Relaxed point defects in HfTa5C5 (C2/m)

Each is one defect in a periodic cell, named by the atoms that it adds and removes. Nearby atoms may have rearranged, and its site needn't be the most stable one. Unless it was free, the lattice is the bulk crystal's, which may come from another functional.

Si in place of one Hf atom (C30Hf5SiTa30), relaxed in r2SCAN:
66
Lattice="-2.9816 6.7561 -5.9516 -5.9633 0 -11.9032 -9.9573 0 0.0084" pbc="T T T"
C -12.921 4.509 -15.838
Ta -14.92 4.509 -14.876
Ta -7.002 2.254 -13.878
C -16.914 4.506 -13.904
Ta -11.985 4.504 -13.865
Ta -13.892 2.245 -12.873
C -8.897 2.249 -12.893
C -13.887 4.503 -12.891
Ta -8.913 4.503 -12.875
Si -15.916 0.002 -11.894
C -10.938 0.002 -11.898
C -15.917 2.081 -11.893
Hf -10.938 2.25 -11.898
Hf -15.917 4.489 -11.893
C -10.938 4.505 -11.898
Ta -12.974 0.002 -10.922
C -7.907 0.002 -10.944
C -12.98 2.249 -10.903
Ta -7.984 2.245 -10.922
Ta -12.963 4.503 -10.92
C -7.99 4.503 -10.904
C -5.029 0.002 -10.01
Ta -9.88 0.002 -9.933
Ta -14.874 2.254 -9.917
C -9.939 2.252 -9.886
Ta -9.891 4.503 -9.93
C -4.963 4.506 -9.891
Ta -6.954 0.002 -8.94
Ta -11.938 2.251 -8.924
Ta -6.956 4.509 -8.92
C -8.952 0.002 -7.961
C -13.932 2.254 -7.952
C -8.955 4.509 -7.957
Ta -4.019 0.002 -7.929
Ta -9.004 2.257 -7.914
Ta -4.021 4.506 -7.927
C -5.92 0.002 -6.951
Ta -10.912 0.002 -6.911
C -10.905 2.258 -6.94
Ta -5.931 2.257 -6.923
Ta -10.911 4.515 -6.922
C -5.915 4.511 -6.941
C -12.935 0.002 -5.942
Hf -7.956 0.002 -5.946
Hf -12.935 2.271 -5.942
C -7.956 2.255 -5.946
Hf -7.956 4.51 -5.946
C -12.935 4.68 -5.942
Ta -5 0.002 -4.981
Ta -9.981 2.257 -4.968
C -5.008 2.258 -4.952
C -9.998 4.511 -4.951
Ta -5.002 4.515 -4.97
C -9.993 0.002 -4.941
Ta -11.893 0.002 -3.963
Ta -6.909 2.257 -3.978
Ta -11.892 4.506 -3.965
C -6.961 0.002 -3.931
C -1.981 2.254 -3.94
Ta -8.959 0.002 -2.953
Ta -3.975 2.252 -2.968
Ta -6.034 0.002 -1.959
C -5.973 2.251 -2.006
C -10.884 0.002 -1.882
Ta -2.939 0.002 -0.969
C -8.007 0.002 -0.948

Si in place of one Ta atom (C30Hf6SiTa29), relaxed in r2SCAN:
66
Lattice="-2.9816 6.7561 -5.9516 -5.9633 0 -11.9032 -9.9573 0 0.0084" pbc="T T T"
Ta -17.838 4.543 -15.871
C -12.92 4.515 -15.847
Ta -14.919 4.514 -14.868
Ta -6.995 2.25 -13.879
C -16.915 4.507 -13.901
Ta -12.002 4.551 -13.868
Ta -13.906 2.254 -12.875
C -8.915 2.265 -12.911
C -13.879 4.497 -12.887
Ta -8.9 4.524 -12.852
Hf -5.984 0.002 -11.903
C -5.971 2.239 -11.881
Hf -10.951 2.266 -11.908
Hf -15.913 4.488 -11.887
C -10.933 4.517 -11.916
Ta -8.009 2.218 -10.972
Ta -12.932 0.002 -10.922
C -8.036 0.002 -10.937
C -12.977 2.26 -10.902
Ta -12.959 4.5 -10.916
C -7.992 4.496 -10.899
Ta -9.925 0.002 -9.937
Ta -14.856 2.217 -9.92
C -9.939 2.246 -9.896
Ta -9.905 4.501 -9.928
C -4.963 4.494 -9.891
C -5.055 0.002 -9.814
Ta -11.938 2.247 -8.917
Ta -6.964 4.457 -8.932
Si -6.809 0.002 -8.731
C -8.826 0.002 -8.019
C -8.962 4.494 -7.965
Ta -13.872 0.002 -7.92
Ta -9.02 2.209 -7.917
C -13.933 2.254 -7.949
Ta -4.014 4.511 -7.928
C -5.898 0.002 -6.966
C -5.933 4.495 -6.959
Ta -10.952 0.002 -6.924
Ta -5.919 2.236 -6.9
C -10.897 2.263 -6.936
Ta -10.924 4.507 -6.923
C -7.952 2.243 -5.964
Hf -7.969 4.494 -5.957
C -12.92 0.002 -5.924
Hf -7.975 0.002 -5.913
Hf -12.931 2.272 -5.935
C -2.99 4.522 -5.93
Ta -4.976 0.002 -4.969
Ta -9.977 2.26 -4.965
C -9.995 4.5 -4.95
Ta -5.028 4.542 -5.02
C -9.999 0.002 -4.943
C -5.01 2.265 -4.947
Ta -11.886 0.002 -3.968
Ta -6.923 2.26 -3.977
C -6.949 0.002 -3.944
C -1.982 2.266 -3.939
Ta -8.957 0.002 -2.961
Ta -3.982 2.303 -2.98
Ta -6.026 0.002 -1.98
C -1.004 0.002 -2.005
C -5.981 2.266 -2.013
C -7.924 0.002 -0.988
Ta -3.001 0.002 -1.021
C -4.997 0.002 -0.011

Si in place of one C atom (C29Hf6SiTa30), relaxed in r2SCAN:
66
Lattice="-2.9816 6.7561 -5.9516 -5.9633 0 -11.9032 -9.9573 0 0.0084" pbc="T T T"
C -12.932 4.505 -15.84
Ta -14.919 4.489 -14.872
Ta -7 2.245 -13.878
C -16.912 4.486 -13.91
Ta -11.987 4.5 -13.872
C -8.91 2.209 -12.893
Ta -13.905 2.253 -12.871
C -13.883 4.498 -12.89
Ta -8.92 4.359 -12.844
C -15.92 2.25 -11.898
Hf -10.953 2.243 -11.895
C -10.947 4.494 -11.894
Hf -5.965 4.504 -11.904
C -8.029 0 -10.952
Ta -12.957 0 -10.946
Ta -7.977 2.249 -10.908
C -12.981 2.253 -10.904
Ta -12.97 4.491 -10.921
C -7.996 4.483 -10.887
C -14.917 0 -9.9
Ta -9.929 0 -9.93
Ta -14.875 2.247 -9.925
C -9.95 2.252 -9.888
Ta -9.907 4.496 -9.919
C -4.967 4.501 -9.89
Ta -7.051 0 -9.078
Ta -11.937 2.267 -8.921
Ta -6.969 4.508 -8.93
Ta -13.746 0 -8.028
C -8.967 0 -7.967
C -13.93 2.27 -7.958
C -8.961 4.501 -7.952
Ta -9.006 2.256 -7.92
Ta -4.018 4.511 -7.927
Si -5.883 0 -6.984
Ta -10.921 0 -6.926
C -10.902 2.258 -6.939
Ta -5.938 2.397 -6.893
Ta -10.923 4.503 -6.92
C -5.928 4.547 -6.942
Hf -2.983 2.252 -5.952
C -12.918 0 -5.939
Hf -8.058 0 -5.89
C -7.965 2.262 -5.942
C -12.938 4.506 -5.946
Hf -7.971 4.513 -5.943
Ta -9.988 2.265 -4.969
C -9.999 4.504 -4.952
Ta -4.995 4.508 -4.957
C -10.014 0 -4.933
C -5.014 2.273 -4.935
Ta -4.931 0 -4.798
Ta -11.901 0 -3.971
Ta -6.925 2.26 -3.968
Ta -11.893 4.509 -3.974
C -6.974 0 -3.922
C -1.986 2.255 -3.938
Ta -8.962 0 -2.952
Ta -3.987 2.248 -2.979
C -10.956 0 -2.006
Ta -6.025 0 -1.964
C -5.98 2.255 -2
C -7.93 0 -0.996
Ta -2.964 0 -0.984
Hf -9.952 0 -0.01
C -4.986 0 0

Y in place of one Hf atom (C30Hf5Ta30Y), relaxed in r2SCAN:
66
Lattice="-2.9816 6.7561 -5.9516 -5.9633 0 -11.9032 -9.9573 0 0.0084" pbc="T T T"
C -12.925 4.504 -15.837
Ta -14.919 4.504 -14.869
Ta -7.005 2.261 -13.879
C -16.914 4.508 -13.903
Ta -11.982 4.506 -13.87
Ta -13.891 2.261 -12.869
C -8.904 2.258 -12.897
C -13.882 4.509 -12.893
Ta -8.917 4.506 -12.869
Y -15.917 0.002 -11.893
C -10.938 0.002 -11.898
C -15.917 2.314 -11.893
Hf -10.938 2.257 -11.898
Hf -15.917 4.524 -11.894
C -10.938 4.507 -11.898
Ta -12.948 0.002 -10.924
C -8.054 0.002 -10.871
C -12.972 2.257 -10.898
Ta -7.986 2.261 -10.926
Ta -12.959 4.506 -10.927
C -7.995 4.509 -10.903
Ta -9.929 0.002 -9.911
Ta -14.872 2.262 -9.917
C -9.944 2.256 -9.885
Ta -9.895 4.506 -9.925
C -4.962 4.508 -9.893
C -4.933 0.002 -9.836
Ta -6.968 0.002 -8.911
Ta -11.937 2.256 -8.918
Ta -6.958 4.504 -8.926
C -8.955 0.002 -7.956
C -13.932 2.252 -7.951
C -8.951 4.504 -7.958
Ta -4.016 0.002 -7.908
Ta -9 2.254 -7.918
Ta -4.023 4.499 -7.927
Ta -10.91 0.002 -6.921
C -5.922 0.002 -6.94
C -10.9 2.252 -6.941
Ta -5.936 2.254 -6.917
Ta -10.909 4.5 -6.918
C -5.923 4.503 -6.946
C -12.935 0.002 -5.942
Hf -7.956 0.002 -5.946
Hf -12.935 2.236 -5.942
C -7.956 2.253 -5.946
C -12.935 4.446 -5.942
Hf -7.957 4.503 -5.946
C -9.991 0.002 -4.952
Ta -5.003 0.002 -4.971
Ta -9.977 2.254 -4.975
C -5.013 2.252 -4.951
Ta -5.004 4.5 -4.974
C -9.99 4.503 -4.946
Ta -11.897 0.002 -3.984
Ta -6.913 2.254 -3.974
Ta -11.89 4.498 -3.965
C -6.957 0.002 -3.936
C -1.981 2.252 -3.941
Ta -8.944 0.002 -2.981
Ta -3.976 2.256 -2.974
C -10.98 0.002 -2.056
Ta -5.984 0.002 -1.981
C -5.969 2.256 -2.007
C -7.858 0.002 -1.021
Ta -2.965 0.002 -0.968

Y in place of one Ta atom (C30Hf6Ta29Y), relaxed in r2SCAN:
66
Lattice="-2.9816 6.7561 -5.9516 -5.9633 0 -11.9032 -9.9573 0 0.0084" pbc="T T T"
C -12.929 4.508 -15.846
Ta -14.918 4.505 -14.871
Ta -6.99 2.261 -13.886
C -16.907 4.508 -13.897
Ta -12.047 4.533 -13.849
Ta -13.898 2.247 -12.88
C -8.907 2.271 -12.919
C -13.9 4.499 -12.878
Ta -8.885 4.527 -12.811
C -15.917 2.246 -11.892
Hf -10.943 2.269 -11.91
Hf -15.912 4.491 -11.881
C -10.938 4.514 -11.899
Ta -12.912 0.002 -10.955
C -8.051 0.002 -11.014
Ta -8.013 2.233 -10.989
C -12.955 2.261 -10.913
Ta -12.957 4.513 -10.911
C -7.991 4.489 -10.881
C -14.809 0.002 -9.923
Ta -9.93 0.002 -9.947
Ta -14.808 2.227 -9.942
C -9.948 2.253 -9.894
Ta -9.908 4.499 -9.914
C -4.961 4.484 -9.888
Y -6.958 0.003 -8.924
Ta -11.937 2.255 -8.92
Ta -6.958 4.44 -8.924
C -8.955 4.484 -7.96
C -9.064 0.002 -7.916
Ta -3.986 0.002 -7.901
Ta -9.066 2.227 -7.897
C -13.926 2.253 -7.946
Ta -4.008 4.499 -7.934
C -5.925 4.489 -6.967
Ta -10.961 0.002 -6.885
Ta -5.903 2.233 -6.859
C -10.919 2.261 -6.926
Ta -10.916 4.513 -6.928
C -5.864 0.002 -6.834
Hf -7.962 4.491 -5.958
Hf -7.963 0.002 -5.915
C -2.991 0.002 -5.914
C -7.956 2.246 -5.948
Hf -12.93 2.269 -5.929
C -12.936 4.514 -5.94
Ta -9.975 2.247 -4.959
C -9.973 4.499 -4.961
Ta -5.031 4.527 -5.037
C -10.003 0.002 -4.933
Ta -4.965 0.002 -4.907
C -5.009 2.271 -4.929
Ta -11.897 0.002 -3.957
Ta -6.926 2.262 -3.962
Ta -11.826 4.533 -3.99
C -6.956 0.002 -3.926
C -1.979 2.276 -3.936
Ta -8.955 0.002 -2.968
Ta -3.976 2.319 -2.972
C -10.954 0.002 -2.01
Ta -6.013 0.002 -1.979
C -5.974 2.276 -2.009
C -7.907 0.002 -1.004
Ta -2.987 0.002 -1.037
Hf -9.947 0.002 -0.021
C -4.961 0.002 -0.031

Y in place of one C atom (C29Hf6Ta30Y), relaxed in r2SCAN:
66
Lattice="-2.9816 6.7561 -5.9516 -5.9633 0 -11.9032 -9.9573 0 0.0084" pbc="T T T"
C -12.941 4.511 -15.838
Ta -7.946 4.527 -15.841
Ta -14.884 4.397 -14.885
Ta -7.016 2.247 -13.868
Ta -11.965 4.49 -13.865
C -7.005 4.56 -13.892
C -8.936 2.197 -12.876
C -13.871 4.486 -12.872
Ta -13.929 2.265 -12.849
Ta -9.025 4.269 -12.829
C -10.969 0.002 -11.895
Hf -10.983 2.238 -11.887
C -5.986 2.254 -11.893
C -10.961 4.494 -11.885
Hf -5.992 4.522 -11.899
Ta -12.951 0.002 -11.038
C -8.064 0.002 -10.944
C -13.006 2.274 -10.909
Ta -7.991 2.261 -10.888
Ta -12.981 4.503 -10.918
C -8.03 4.505 -10.895
Ta -10.01 0.002 -9.91
C -9.959 2.249 -9.886
Ta -4.964 2.234 -9.89
Ta -9.932 4.498 -9.912
C -4.985 4.504 -9.884
C -4.965 0.002 -9.807
Ta -7.169 0.003 -9.093
Ta -11.902 2.363 -8.933
Ta -6.997 4.524 -8.94
Ta -13.048 0.002 -8.369
C -8.972 0.002 -7.962
C -4.023 2.2 -7.941
Ta -8.984 2.27 -7.913
C -8.987 4.506 -7.935
Ta -4.035 4.514 -7.916
Y -5.102 0.002 -7.283
Ta -10.817 0.002 -6.877
C -10.889 2.275 -6.92
Ta -6.044 2.491 -6.877
Ta -10.948 4.496 -6.897
C -5.955 4.563 -6.924
C -12.959 0.002 -5.987
Hf -7.965 0.002 -5.929
Hf -3.01 2.238 -5.948
C -7.98 2.266 -5.934
Hf -8.001 4.522 -5.935
C -3.004 4.507 -5.941
Ta -9.999 2.258 -4.966
C -10.024 4.486 -4.958
C -9.96 0.002 -4.914
C -5.048 2.256 -4.944
Ta -5.008 4.5 -4.935
Ta -4.954 0.002 -4.561
Ta -11.896 0.002 -3.963
Ta -6.95 2.262 -3.96
C -7.004 0.002 -3.907
C -2.003 2.256 -3.933
Ta -8.979 0.002 -2.96
Ta -4.015 2.236 -2.988
C -1.018 0.002 -2.005
C -6.005 2.254 -1.984
Ta -6.041 0.002 -1.947
C -7.991 0.002 -1.022
Ta -2.99 0.002 -0.962
Hf -0.018 0.002 -0.012
